Relaxed crystal structures

LiTa3O8 (P21/c), relaxed in r2SCAN+rVV10:
{"group": "P2_1/c", "cell": {"a": 7.429, "b": 5.026, "c": 15.201, "beta": 107.32}, "sites": [["Li", "4e", 0.2406, 0.2441, 0.0797], ["Ta", "4e", 0.0113, 0.7423, 0.1625], ["Ta", "4e", 0.251, 0.7448, 0.4229], ["Ta", "4e", 0.499, 0.7398, 0.1668], ["O", "4e", 0.0026, 0.0662, 0.098], ["O", "4e", 0.0866, 0.5864, 0.7848], ["O", "4e", 0.1478, 0.0679, 0.4523], ["O", "4e", 0.2356, 0.5981, 0.1549], ["O", "4e", 0.275, 0.0834, 0.8451], ["O", "4e", 0.3548, 0.603, 0.5395], ["O", "4e", 0.4158, 0.0687, 0.2172], ["O", "4e", 0.4617, 0.5781, 0.8991]]}

AlTaO4 (Pbcn), relaxed in r2SCAN+rVV10:
{"group": "Pbcn", "cell": {"a": 4.463, "b": 11.268, "c": 4.75}, "sites": [["Al", "4c", 0, 0.0651, 0.25], ["Ta", "4c", 0, 0.3319, 0.25], ["O", "8d", 0.2267, 0.1873, 0.0815], ["O", "8d", 0.233, 0.0572, 0.5768]]}

GaTiTaO6 (P42nm), relaxed in r2SCAN+rVV10:
{"group": "P4_2nm", "cell": {"a": 4.611, "c": 8.982}, "sites": [["Ga", "2a", 0, 0, 0], ["Ti", "2a", 0, 0, 0.3321], ["Ta", "2a", 0, 0, 0.666], ["O", "4c", 0.1952, 0.1952, 0.1672], ["O", "4c", 0.196, 0.196, 0.4982], ["O", "4c", 0.1992, 0.1992, 0.8323]]}

AlTaO4 (P2/c), relaxed in r2SCAN+rVV10:
{"group": "P2/c", "cell": {"a": 4.516, "b": 5.44, "c": 4.872, "beta": 88.48}, "sites": [["Al", "2e", 0, 0.1544, 0.25], ["Ta", "2f", 0.5, 0.6844, 0.25], ["O", "4g", 0.2234, 0.1098, 0.5717], ["O", "4g", 0.2658, 0.382, 0.0879]]}

SrTa2O6 (Pnma), relaxed in r2SCAN+rVV10:
{"group": "Pnma", "cell": {"a": 11.001, "b": 7.615, "c": 5.603}, "sites": [["Sr", "4c", 0.0391, 0.25, 0.0382], ["Ta", "8d", 0.1427, 0.5043, 0.5365], ["O", "4c", 0.1468, 0.25, 0.4679], ["O", "4c", 0.3703, 0.25, 0.1417], ["O", "8d", 0.0246, 0.5347, 0.2816], ["O", "8d", 0.2125, 0.0504, 0.8613]]}
